Relaxed structures: C2/m Hf2Te(100) on Cmcm FeAl6(001)

2 cells of Hf2Te(100) on 3 of FeAl6(001), with [010] along [100]; the film is strained by −1.4% and −4.5% in the plane and +1.6% along its normal. The learned potential PET-MAD placed the film on the substrate, for up to three pairs of terminations. DFT then relaxed up to 6 Å on each side of the interface, with the rest of the substrate held and the rest of the film rigid, and the same atoms of each slab alone.

The interface (54 Al, 9 Fe, 32 Hf and 16 Te atoms), relaxed in r2SCAN+rVV10:
111
Lattice="5.5664 4.8275 0 -9.0632 4.8275 0 0 0 40.32" pbc="T T F"
Al -4.126 2.541 6.985
Al 0.75 2.541 6.985
Al -6.812 4.451 6.984
Al -1.936 4.451 6.984
Al 2.941 4.451 6.984
Al -3.436 7.369 6.985
Fe -0.136 0.156 7.239
Fe -4.322 4.984 7.239
Fe 0.554 4.984 7.239
Al -1.549 1.791 8.094
Al -5.736 6.618 8.094
Al -0.859 6.618 8.094
Al 0.926 0.887 9.229
Al -5.197 4.034 9.23
Al -0.321 4.034 9.23
Al 4.556 4.034 9.23
Al -3.261 5.714 9.229
Al 1.616 5.714 9.229
Al -2.72 3.136 10.004
Al 2.156 3.136 10.004
Al -2.031 7.963 10.004
Al -0.215 2.293 11.365
Fe -4.029 4.644 11.399
Fe 0.848 4.644 11.399
Al -6.43 5.366 11.365
Al -1.554 5.366 11.365
Al 3.323 5.366 11.365
Al -4.402 7.121 11.365
Al 0.474 7.121 11.365
Fe -3.339 9.472 11.399
Al -2.71 3.125 12.669
Al 2.167 3.125 12.669
Al -2.02 7.952 12.669
Al -0.322 4.026 13.527
Al -8.062 5.645 13.535
Al 1.614 5.715 13.525
Al -4.454 8.764 13.536
Al -5.172 3.991 13.555
Al -3.233 5.688 13.551
Al -1.453 1.657 14.266
Al -5.688 6.543 14.423
Al -0.861 6.598 14.493
Al 0.886 2.567 15.581
Al 2.886 4.294 15.576
Fe -0.168 0.169 15.726
Al -4.091 2.58 15.72
Al -6.829 4.322 15.705
Al -1.986 4.396 15.706
Fe 0.49 5.047 15.662
Al -3.328 7.358 15.708
Fe -4.402 5.059 15.825
Al -1.568 1.792 16.839
Al -5.766 6.622 17.076
Al -0.79 6.511 17.205
Al -0.228 3.885 17.776
Al 1.732 5.599 17.782
Al 0.76 1.272 17.904
Al 4.19 4.244 17.911
Al -2.965 3.425 18.127
Al -5.434 4.098 18.082
Al -3.328 5.96 18.093
Al -2.452 8.442 18.138
Al 2.099 3.193 18.857
Hf -1.199 6.999 20.247
Hf -6.917 5.239 20.366
Hf -4.208 7.587 20.385
Te -1.133 4.152 20.57
Hf -3.997 4.596 20.563
Te 1.608 6.519 20.559
Te -0.565 0.641 21.255
Te 2.216 3.056 21.492
Hf -2.178 2.484 22.712
Hf 0.597 4.924 22.756
Hf -5.161 3.087 23.049
Hf -2.348 5.537 23.052
Hf -5.235 6.012 23.103
Hf -2.439 8.44 23.077
Hf 0.818 1.761 23.559
Hf 3.702 4.254 23.559
Te -0.772 3.669 24.939
Te 2.034 6.098 24.943
Hf -3.498 4.024 25.596
Hf -6.392 4.537 25.621
Hf -0.715 6.438 25.596
Hf -3.608 6.95 25.621
Te -0.173 0.187 25.71
Te 2.61 2.601 25.71
Te -2.515 2.861 28.189
Te 0.268 5.274 28.189
Hf -5.356 3.335 28.281
Hf -2.573 5.748 28.281
Hf -5.47 6.26 28.307
Hf -2.687 8.674 28.307
Te 0.858 1.785 29.005
Te 3.641 4.199 29.005
Hf -0.785 3.68 30.373
Hf 1.998 6.093 30.373
Hf -3.759 4.299 30.697
Hf -0.975 6.713 30.697
Hf -6.614 4.783 30.894
Hf -3.831 7.197 30.894
Hf -0.539 0.586 31.241
Hf 2.244 2.999 31.241
Te -2.164 2.455 32.631
Te 0.619 4.869 32.631
Hf -4.955 2.866 33.049
Hf -2.171 5.279 33.049
Hf -5.038 5.777 33.297
Hf -2.255 8.19 33.297
Te 1.203 1.393 33.42
Te 3.986 3.807 33.42

The strained slab of C2/m Hf2Te(100) alone (32 Hf and 16 Te atoms), relaxed in r2SCAN+rVV10:
48
Lattice="5.5664 4.8275 0 -9.0632 4.8275 0 0 0 26.88" pbc="T T F"
Te -1.218 4.186 6.928
Te 1.565 6.6 6.928
Hf -4.035 4.624 7.269
Hf -6.913 5.132 7.338
Hf -1.252 7.038 7.269
Hf -4.13 7.546 7.338
Te -0.631 0.697 7.648
Te 2.152 3.111 7.648
Hf -2.193 2.498 9.133
Hf 0.59 4.912 9.133
Hf -5.193 3.144 9.581
Hf -2.41 5.558 9.581
Hf -5.268 6.052 9.639
Hf -2.485 8.466 9.639
Hf 0.817 1.846 9.969
Hf 3.6 4.26 9.969
Te -0.801 3.707 11.379
Te 1.982 6.12 11.379
Hf -3.532 4.051 12.108
Hf -6.425 4.563 12.133
Hf -0.749 6.465 12.108
Hf -3.642 6.977 12.133
Te -0.207 0.214 12.223
Te 2.576 2.628 12.223
Te -2.549 2.887 14.701
Te 0.234 5.301 14.701
Hf -5.39 3.361 14.794
Hf -2.607 5.775 14.794
Hf -5.504 6.287 14.82
Hf -2.72 8.701 14.82
Te 0.824 1.811 15.517
Te 3.607 4.225 15.517
Hf -0.819 3.706 16.885
Hf 1.964 6.12 16.885
Hf -3.792 4.326 17.209
Hf -1.009 6.739 17.209
Hf -6.648 4.809 17.407
Hf -3.865 7.223 17.407
Hf -0.573 0.612 17.754
Hf 2.21 3.026 17.754
Te -2.198 2.482 19.143
Te 0.585 4.896 19.143
Hf -4.988 2.892 19.561
Hf -2.205 5.306 19.561
Hf -5.072 5.803 19.809
Hf -2.289 8.217 19.809
Te 1.169 1.42 19.933
Te 3.952 3.834 19.933

The interface (54 Al, 9 Fe, 32 Hf and 16 Te atoms), relaxed in r2SCAN+rVV10:
111
Lattice="5.5664 4.8275 0 -9.0632 4.8275 0 0 0 40.32" pbc="T T F"
Al -1.459 1.676 6.576
Al -5.646 6.504 6.576
Al -0.769 6.504 6.576
Al -3.962 2.514 7.751
Al 0.915 2.515 7.751
Al -6.809 4.271 7.759
Al -1.933 4.271 7.759
Al 2.944 4.271 7.759
Al -3.272 7.342 7.751
Fe -0.169 0.196 7.961
Fe -4.356 5.023 7.961
Fe 0.521 5.023 7.961
Al -1.476 1.702 9.195
Al -5.663 6.529 9.195
Al -0.787 6.529 9.195
Al 0.969 0.858 10.008
Al -5.172 3.987 10.009
Al -0.295 3.987 10.009
Al 4.581 3.987 10.009
Al -3.217 5.686 10.008
Al 1.659 5.686 10.008
Al -2.723 3.139 10.854
Al 2.154 3.139 10.854
Al -2.033 7.967 10.854
Al -0.207 2.285 12.172
Fe -4.027 4.643 12.172
Fe 0.85 4.643 12.172
Al -6.42 5.356 12.172
Al -1.543 5.356 12.172
Al 3.334 5.356 12.172
Al -4.394 7.113 12.172
Al 0.483 7.113 12.172
Fe -3.337 9.471 12.172
Al -2.71 3.125 13.485
Al 2.167 3.125 13.485
Al -2.02 7.952 13.485
Al -0.293 4.003 14.299
Al -5.206 4.065 14.316
Al 1.748 5.639 14.346
Al -3.216 5.664 14.316
Al 4.54 4.058 14.365
Al -8.079 5.68 14.354
Al -0.736 6.53 15.077
Al -1.472 1.754 15.332
Al -5.686 6.657 15.379
Al -3.257 7.364 16.319
Al -4.003 2.608 16.406
Al 0.93 2.691 16.358
Fe 0.568 5.08 16.407
Al -1.922 4.311 16.479
Al -6.776 4.398 16.477
Fe -4.336 5.06 16.507
Fe -0.094 0.224 16.578
Al 2.979 4.404 16.733
Al -0.844 6.58 17.682
Al -1.541 1.795 18.063
Al -5.391 6.737 18.193
Al 1.06 1.316 18.524
Al -0.249 4.086 18.61
Al -5.256 3.954 18.675
Al -3.073 5.575 18.677
Al 1.508 6.035 18.706
Al -2.753 8.396 18.669
Hf -1.056 6.741 20.542
Te -0.662 0.59 20.928
Hf -6.863 4.954 20.934
Te 2.157 3.025 20.964
Hf -4.081 7.337 20.965
Hf -3.965 4.421 21.151
Te -1.214 4.088 21.731
Te 1.567 6.488 21.776
Hf 0.388 2.217 23.116
Hf 3.171 4.64 23.148
Hf -5.652 3.472 23.542
Hf -2.78 5.976 23.535
Hf -5.677 6.403 23.473
Hf -2.941 8.886 23.491
Hf -2.65 2.929 23.995
Hf 0.156 5.288 23.968
Te 1.777 3.425 25.345
Te -1.018 1.044 25.358
Hf -7.337 5.515 26.036
Hf -4.554 7.929 26.036
Hf -4.456 4.992 26.061
Hf -1.673 7.406 26.061
Te -1.602 4.522 26.15
Te 1.182 6.936 26.15
Te 0.713 1.826 28.629
Te 3.497 4.239 28.629
Hf -5.402 3.247 28.747
Hf -2.619 5.661 28.747
Hf -5.499 6.187 28.722
Hf -2.716 8.601 28.722
Te -2.658 2.903 29.445
Te 0.126 5.317 29.445
Hf -1.014 1.008 30.813
Hf 1.769 3.422 30.813
Hf -7.102 5.218 31.137
Hf -4.319 7.632 31.137
Hf -4.244 4.737 31.334
Hf -1.46 7.15 31.334
Hf -1.259 4.103 31.681
Hf 1.524 6.517 31.681
Te 0.362 2.23 33.071
Te 3.145 4.644 33.071
Hf -5.907 6.651 33.489
Hf -3.124 9.065 33.489
Hf -5.82 3.743 33.737
Hf -3.037 6.156 33.737
Te -2.996 3.3 33.86
Te -0.213 5.714 33.86

The interface (54 Al, 9 Fe, 32 Hf and 16 Te atoms), relaxed in r2SCAN+rVV10:
111
Lattice="5.5664 4.8275 0 -9.0632 4.8275 0 0 0 40.32" pbc="T T F"
Al -5.45 3.994 6.794
Al -0.574 3.994 6.794
Al 4.303 3.994 6.794
Al -8.075 5.248 6.896
Al -3.199 5.248 6.896
Al 1.678 5.248 6.896
Al -1.614 1.711 7.516
Al -5.801 6.539 7.516
Al -0.924 6.539 7.516
Al -4.091 2.494 8.821
Al 0.786 2.494 8.821
Al -3.401 7.321 8.821
Fe -0.253 0.156 9.039
Fe -4.44 4.984 9.039
Fe 0.437 4.984 9.039
Al -6.918 4.25 9.155
Al -2.041 4.25 9.155
Al 2.836 4.25 9.155
Al -1.574 1.7 10.226
Al -5.76 6.528 10.226
Al -0.884 6.528 10.226
Al 0.875 0.909 11.167
Al -5.143 3.935 11.159
Al -0.266 3.935 11.159
Al -3.312 5.737 11.167
Al 1.565 5.737 11.167
Al -4.453 8.762 11.159
Al -2.71 3.125 12.016
Al 2.167 3.125 12.016
Al -2.02 7.952 12.016
Al -0.207 2.285 13.33
Fe -4.027 4.643 13.33
Fe 0.85 4.643 13.33
Al -6.42 5.356 13.33
Al -1.543 5.356 13.33
Al 3.334 5.356 13.33
Al -4.394 7.113 13.33
Al 0.483 7.113 13.33
Fe -3.337 9.471 13.33
Al -2.709 3.133 14.63
Al 2.174 3.118 14.586
Al -2.046 7.983 14.676
Al 0.963 0.891 15.522
Al -5.161 3.958 15.47
Al 4.556 3.991 15.528
Al -3.189 5.681 15.467
Al -0.232 3.913 15.597
Al 1.712 5.612 15.583
Al -5.636 6.492 16.133
Al -1.447 1.652 16.178
Al -0.725 6.46 16.236
Fe -4.398 5.079 17.448
Fe -0.195 0.232 17.57
Al -4.121 2.636 17.704
Al -6.856 4.337 17.686
Al -2.029 4.484 17.717
Fe 0.518 5.023 17.718
Al -3.307 7.399 17.71
Al 2.962 4.423 18.149
Al 0.787 2.52 18.162
Al -1.745 2.033 18.612
Al -5.663 6.538 18.738
Al -0.812 6.587 18.9
Hf -0.545 0.645 20.49
Hf -0.726 3.776 20.574
Hf 1.94 6.095 20.574
Hf 2.142 3.173 20.804
Te -6.822 5.077 20.852
Te -4.049 7.478 20.852
Te -3.447 3.984 21.428
Te -0.724 6.467 21.598
Hf -5.044 5.824 22.962
Hf -2.299 8.28 22.999
Hf 0.907 4.596 23.238
Hf 1.022 1.665 23.276
Hf -1.852 2.146 23.261
Hf 3.783 4.057 23.275
Hf -4.783 2.79 23.737
Hf -2.069 5.141 23.736
Te -6.434 4.633 25.171
Te -3.667 7.031 25.173
Hf -0.125 0.155 25.798
Hf 2.658 2.569 25.798
Hf -0.235 3.081 25.822
Hf 2.548 5.495 25.822
Te -3.08 3.559 25.912
Te -0.296 5.973 25.912
Te -5.421 6.233 28.391
Te -2.638 8.646 28.391
Hf 0.801 1.879 28.483
Hf -2.096 2.391 28.509
Hf 3.584 4.293 28.483
Hf 0.687 4.805 28.509
Te -4.832 2.743 29.206
Te -2.049 5.157 29.206
Hf -6.475 4.638 30.574
Hf -3.692 7.052 30.574
Hf -0.385 0.43 30.899
Hf 2.398 2.844 30.899
Hf -0.458 3.328 31.096
Hf 2.325 5.741 31.096
Hf -3.446 3.958 31.443
Hf -0.663 6.371 31.443
Te -5.071 5.827 32.833
Te -2.288 8.241 32.833
Hf 1.202 1.41 33.251
Hf 3.985 3.824 33.251
Hf -1.665 1.907 33.499
Hf 1.118 4.321 33.499
Te -1.703 4.766 33.622
Te 1.08 7.179 33.622
